Relaxed point defects in Sc2O3 (Ia-3)

Each is one defect in a periodic cell, named by the atoms that it adds and removes. Nearby atoms may have rearranged, and its site needn't be the most stable one. Unless it was free, the lattice is the bulk crystal's, which may come from another functional.

V in place of one Sc atom (O48Sc31V, charge +1, atomic moments summing to 1 μB), loosely relaxed in HSE06:
80
Lattice="0 0 -9.8356 0 9.8356 0 9.8356 0 0" pbc="T T T"
Sc 2.422 2.813 -9.832
Sc 2.479 7.735 -9.834
Sc 4.929 9.815 -9.832
O 6.302 3.626 -8.892
O 1.391 6.234 -8.888
O 8.49 8.552 -8.896
O 3.375 1.178 -8.734
O 0.929 3.545 -8.55
O 8.892 1.391 -8.545
O 5.844 6.319 -8.548
O 3.978 8.491 -8.526
O 6.188 0.944 -8.448
O 3.621 3.935 -8.444
O 8.542 5.872 -8.438
O 1.397 8.958 -8.381
Sc 4.917 2.454 -7.7
Sc 0.007 7.373 -7.72
V 2.785 0.001 -7.378
Sc 7.732 0 -7.379
Sc 2.109 4.918 -7.38
Sc 7.024 4.917 -7.38
Sc 4.916 7.381 -7.054
Sc 0.006 2.464 -7.041
O 1.397 0.88 -6.376
O 8.542 3.963 -6.318
O 3.621 5.899 -6.315
O 6.188 8.891 -6.31
O 3.976 1.344 -6.23
O 5.844 3.518 -6.209
O 0.928 6.291 -6.208
O 8.892 8.445 -6.213
O 3.374 8.658 -6.024
O 8.491 1.284 -5.862
O 1.391 3.602 -5.871
O 6.304 6.209 -5.867
Sc 4.93 0.021 -4.926
Sc 2.478 2.102 -4.923
Sc 7.383 2.806 -4.923
Sc 4.919 4.929 -4.92
Sc 9.829 4.906 -4.919
Sc 2.424 7.021 -4.927
Sc 7.374 7.72 -4.92
Sc 0.009 9.811 -4.917
O 6.305 1.283 -3.997
O 3.531 3.627 -3.984
O 8.449 6.208 -3.979
O 1.404 8.537 -3.971
O 0.948 1.387 -3.656
O 8.892 3.523 -3.632
O 3.964 6.327 -3.641
O 5.849 8.45 -3.633
O 3.633 0.932 -3.541
O 6.209 3.978 -3.534
O 1.294 5.857 -3.541
O 8.553 8.899 -3.535
Sc 4.919 2.462 -2.813
Sc 9.833 7.374 -2.8
Sc 2.114 0.002 -2.463
Sc 7.027 0 -2.46
Sc 2.808 4.917 -2.461
Sc 7.726 4.919 -2.461
Sc 9.834 2.463 -2.122
Sc 4.918 7.375 -2.111
O 8.553 0.937 -1.388
O 1.293 3.98 -1.382
O 6.208 5.859 -1.388
O 3.632 8.904 -1.382
O 5.848 1.387 -1.289
O 3.964 3.509 -1.281
O 8.893 6.313 -1.29
O 0.949 8.45 -1.267
O 1.403 1.298 -0.952
O 8.448 3.627 -0.944
O 3.531 6.209 -0.939
O 6.305 8.552 -0.925
Sc 0.009 0.024 -0.004
Sc 7.375 2.115 -0.002
Sc 4.919 4.907 -0.003
Sc 9.828 4.93 -0.003
Sc 7.385 7.029 0

V in place of one Sc atom (O48Sc31V, atomic moments summing to 1.9 μB), loosely relaxed in HSE06:
80
Lattice="0 0 -9.8356 0 9.8356 0 9.8356 0 0" pbc="T T T"
Sc 0.013 0.011 -9.829
Sc 2.451 2.799 -9.826
Sc 2.47 7.746 -9.822
Sc 4.904 9.833 -9.821
O 6.302 3.625 -8.897
O 1.391 6.22 -8.895
O 8.465 8.547 -8.899
O 3.482 1.255 -8.839
O 8.893 1.392 -8.546
O 0.936 3.536 -8.549
O 5.85 6.313 -8.547
O 3.976 8.47 -8.533
O 6.204 0.941 -8.448
O 3.623 3.968 -8.449
O 8.543 5.864 -8.442
O 1.331 8.918 -8.421
Sc 4.904 2.445 -7.718
Sc 0.011 7.383 -7.725
V 2.787 0 -7.379
Sc 7.734 0 -7.379
Sc 2.106 4.917 -7.379
Sc 7.022 4.917 -7.379
Sc 0.011 2.454 -7.036
Sc 4.903 7.39 -7.037
O 1.33 0.92 -6.337
O 8.543 3.971 -6.312
O 3.622 5.866 -6.311
O 6.205 8.895 -6.311
O 3.975 1.365 -6.224
O 5.85 3.523 -6.21
O 0.936 6.301 -6.21
O 8.893 8.444 -6.212
O 8.467 1.288 -5.859
O 1.39 3.616 -5.863
O 6.304 6.21 -5.862
O 3.481 8.582 -5.919
Sc 4.905 0.003 -4.938
Sc 2.469 2.091 -4.935
Sc 7.377 2.81 -4.922
Sc 4.918 4.921 -4.922
Sc 9.833 4.914 -4.92
Sc 2.453 7.036 -4.933
Sc 7.374 7.726 -4.919
Sc 0.015 9.824 -4.927
O 6.304 1.289 -3.99
O 3.529 3.624 -3.984
O 8.446 6.209 -3.98
O 1.394 8.54 -3.972
O 0.939 1.388 -3.64
O 8.896 3.525 -3.629
O 3.972 6.316 -3.635
O 5.852 8.446 -3.632
O 3.626 0.934 -3.535
O 6.209 3.978 -3.531
O 1.294 5.857 -3.536
O 8.544 8.899 -3.534
Sc 4.916 2.456 -2.817
Sc 9.835 7.378 -2.812
Sc 2.107 0.001 -2.463
Sc 7.017 0 -2.46
Sc 2.81 4.917 -2.462
Sc 7.727 4.919 -2.461
Sc -0.001 2.459 -2.11
Sc 4.916 7.38 -2.107
O 8.545 0.937 -1.389
O 1.293 3.981 -1.386
O 6.209 5.859 -1.392
O 3.625 8.901 -1.388
O 5.851 1.391 -1.291
O 3.972 3.52 -1.287
O 8.897 6.31 -1.294
O 0.94 8.449 -1.282
O 1.393 1.295 -0.951
O 8.446 3.627 -0.943
O 3.528 6.212 -0.939
O 6.303 8.545 -0.932
Sc 7.375 2.109 -0.003
Sc 4.919 4.916 -0.001
Sc 9.831 4.922 -0.001
Sc 7.379 7.024 0

V in place of one Sc atom (O48Sc31V, charge -1, atomic moments summing to 2.7 μB), loosely relaxed in HSE06:
80
Lattice="0 0 -9.8356 0 9.8356 0 9.8356 0 0" pbc="T T T"
Sc 0.019 0 -9.821
Sc 4.898 0.007 -9.812
Sc 2.463 2.813 -9.832
Sc 7.37 7.021 -9.833
Sc 2.461 7.752 -9.817
O 3.546 1.331 -8.975
O 6.307 3.626 -8.903
O 1.393 6.205 -8.902
O 8.44 8.543 -8.901
O 4.01 8.427 -8.558
O 8.896 1.393 -8.546
O 0.929 3.532 -8.546
O 8.542 5.855 -8.451
O 5.854 6.304 -8.543
O 1.278 8.87 -8.475
O 6.219 0.935 -8.444
O 3.619 3.991 -8.443
Sc 4.897 2.433 -7.744
Sc 0.017 7.391 -7.736
V 2.832 0 -7.381
Sc 2.095 4.918 -7.378
Sc 7.016 4.92 -7.379
Sc 7.736 9.834 -7.378
Sc 0.017 2.444 -7.02
Sc 4.898 7.403 -7.016
O 1.278 0.963 -6.286
O 8.542 3.982 -6.31
O 3.618 5.848 -6.313
O 6.218 8.901 -6.312
O 4.01 1.408 -6.202
O 5.854 3.532 -6.217
O 0.929 6.305 -6.21
O 8.895 8.442 -6.211
O 8.438 1.293 -5.858
O 1.392 3.631 -5.856
O 6.306 6.211 -5.854
O 3.547 8.502 -5.783
Sc 0.019 0.002 -4.939
Sc 2.461 2.083 -4.945
Sc 7.371 2.817 -4.926
Sc 4.914 4.918 -4.923
Sc 9.832 4.917 -4.921
Sc 2.46 7.025 -4.921
Sc 7.372 7.736 -4.918
Sc 4.897 9.829 -4.945
O 6.309 1.297 -3.982
O 3.525 3.623 -3.987
O 8.44 6.209 -3.981
O 1.381 8.543 -3.974
O 0.933 1.388 -3.621
O 8.895 3.524 -3.627
O 3.982 6.302 -3.623
O 5.858 8.442 -3.624
O 3.622 0.938 -3.529
O 6.207 3.982 -3.53
O 1.285 5.849 -3.522
O 8.54 8.898 -3.528
Sc 4.913 2.455 -2.819
Sc 9.834 7.382 -2.819
Sc 2.1 0 -2.461
Sc 7.013 0.001 -2.461
Sc 2.818 4.918 -2.46
Sc 7.726 4.916 -2.463
Sc 9.833 2.453 -2.103
Sc 4.913 7.381 -2.103
O 8.538 0.939 -1.393
O 1.286 3.984 -1.4
O 6.208 5.853 -1.393
O 3.623 8.9 -1.392
O 5.858 1.396 -1.298
O 3.981 3.533 -1.301
O 8.892 6.309 -1.296
O 0.932 8.448 -1.301
O 1.384 1.296 -0.948
O 8.439 3.627 -0.941
O 3.526 6.212 -0.936
O 6.309 8.54 -0.941
Sc 7.371 2.099 -0.002
Sc -0.001 4.919 -0.002
Sc 4.914 4.917 0

V in place of one Sc atom (O48Sc31V, charge -2, atomic moments summing to 1.9 μB), loosely relaxed in HSE06:
80
Lattice="0 0 -9.8356 0 9.8356 0 9.8356 0 0" pbc="T T T"
Sc 4.895 0.005 -9.814
Sc 2.465 7.755 -9.815
Sc 0.019 9.832 -9.822
O 3.546 1.332 -8.977
O 6.304 3.626 -8.904
O 1.399 6.203 -8.902
O 8.438 8.546 -8.901
O 4.014 8.43 -8.559
O 8.9 1.391 -8.545
O 0.926 3.531 -8.547
O 5.852 6.31 -8.546
O 1.281 8.877 -8.477
O 6.209 0.939 -8.438
O 3.618 3.992 -8.447
O 8.545 5.856 -8.447
Sc 4.893 2.439 -7.738
Sc 0.016 7.396 -7.742
V 2.836 0.001 -7.38
Sc 2.093 4.917 -7.378
Sc 7.015 4.919 -7.378
Sc 7.734 9.834 -7.381
Sc 0.016 2.442 -7.016
Sc 4.891 7.396 -7.02
O 1.28 0.958 -6.282
O 8.545 3.98 -6.317
O 3.617 5.845 -6.309
O 6.209 8.896 -6.315
O 4.016 1.406 -6.199
O 5.852 3.534 -6.215
O 0.928 6.305 -6.209
O 8.899 8.439 -6.208
O 8.438 1.288 -5.858
O 1.393 3.63 -5.853
O 6.304 6.212 -5.855
O 3.541 8.507 -5.783
Sc 0.02 0.004 -4.934
Sc 2.467 2.08 -4.944
Sc 7.369 2.817 -4.924
Sc 4.918 4.917 -4.921
Sc 9.83 4.917 -4.92
Sc 2.461 7.023 -4.921
Sc 7.374 7.74 -4.917
Sc 4.895 9.83 -4.944
O 6.317 1.29 -3.983
O 3.527 3.624 -3.988
O 8.437 6.207 -3.989
O 1.382 8.541 -3.972
O 0.936 1.4 -3.626
O 8.894 3.523 -3.633
O 3.981 6.301 -3.624
O 5.854 8.44 -3.627
O 3.624 0.937 -3.525
O 6.207 3.984 -3.526
O 1.283 5.85 -3.519
O 8.544 8.9 -3.527
Sc 4.919 2.454 -2.823
Sc 9.828 7.379 -2.819
Sc 2.095 0.003 -2.461
Sc 7.014 -0.001 -2.46
Sc 2.816 4.915 -2.463
Sc 7.734 4.92 -2.463
Sc 9.828 2.457 -2.103
Sc 4.919 7.382 -2.1
O 8.543 0.938 -1.394
O 1.283 3.987 -1.398
O 6.206 5.85 -1.396
O 3.624 8.9 -1.402
O 5.858 1.396 -1.293
O 3.981 3.527 -1.296
O 8.897 6.312 -1.291
O 0.935 8.443 -1.299
O 1.38 1.296 -0.948
O 8.431 3.632 -0.938
O 3.525 6.21 -0.938
O 6.312 8.542 -0.937
Sc 7.377 2.097 -0.002
Sc 2.457 2.813 0
Sc 4.916 4.919 -0.002
Sc 9.83 4.919 -0.001
Sc 7.372 7.018 -0.001

V in place of one Sc atom (O48Sc31V, charge -4, atomic moments summing to 2 μB), relaxed in HSE06:
80
Lattice="0 0 -9.8356 0 9.8356 0 9.8356 0 0" pbc="T T T"
Sc 4.895 0.044 -9.801
Sc 4.903 4.947 -9.827
Sc 9.791 4.934 -9.817
Sc 7.388 7.026 -9.793
Sc 2.499 7.771 -9.692
O 3.671 1.472 -9.119
O 1.278 6.236 -9.015
O 6.292 3.635 -8.913
O 8.45 8.555 -8.898
O 8.885 1.414 -8.58
O 0.93 3.546 -8.561
O 1.27 9.073 -8.608
O 3.608 4.039 -8.464
O 8.471 5.791 -8.48
O 5.826 6.315 -8.532
O 4.067 8.573 -8.492
O 6.231 0.97 -8.444
Sc 4.864 2.432 -7.746
Sc 0.21 7.538 -7.624
Sc 7.003 4.924 -7.37
Sc 2.097 5.018 -7.43
Sc 7.715 9.83 -7.385
V 2.551 9.294 -7.083
Sc 0.034 2.433 -7.038
Sc 4.793 7.363 -7.008
O 1.304 0.985 -6.333
O 8.531 3.947 -6.315
O 6.213 8.914 -6.325
O 4.038 1.444 -6.175
O 5.87 3.531 -6.209
O 3.596 5.725 -6.201
O 0.775 6.146 -6.248
O 8.794 8.415 -6.221
O 8.457 1.271 -5.898
O 1.397 3.604 -5.862
O 6.29 6.209 -5.846
O 3.735 8.445 -5.566
Sc 2.303 7.109 -5.114
Sc 0.146 9.698 -5.051
Sc 4.952 0.036 -4.958
Sc 2.484 2.086 -4.968
Sc 7.384 2.785 -4.953
Sc 0.006 4.859 -4.919
Sc 4.9 4.933 -4.888
Sc 7.356 7.729 -4.923
O 6.348 1.297 -3.967
O 3.521 3.619 -3.961
O 8.426 6.179 -3.98
O 1.411 8.518 -3.866
O 0.974 1.371 -3.649
O 8.875 3.491 -3.637
O 1.274 5.848 -3.563
O 4.044 6.271 -3.55
O 5.893 8.458 -3.599
O 3.652 0.944 -3.507
O 6.218 3.956 -3.515
O 8.561 8.854 -3.531
Sc 4.918 2.46 -2.81
Sc 0.005 7.374 -2.796
Sc 7.717 4.918 -2.466
Sc 2.817 4.965 -2.484
Sc 7.045 9.824 -2.473
Sc 2.114 9.83 -2.447
Sc 0.022 2.448 -2.145
Sc 4.909 7.399 -2.092
O 8.543 0.97 -1.439
O 1.275 4.001 -1.428
O 6.212 5.864 -1.382
O 3.632 8.911 -1.363
O 5.893 1.414 -1.313
O 3.991 3.583 -1.322
O 8.864 6.312 -1.3
O 0.922 8.444 -1.297
O 1.381 1.322 -0.976
O 8.427 3.624 -0.975
O 3.531 6.241 -0.906
O 6.333 8.556 -0.931
Sc 7.372 2.122 -0.009
Sc 2.461 2.849 -0.023
Sc 9.819 9.83 -0.049
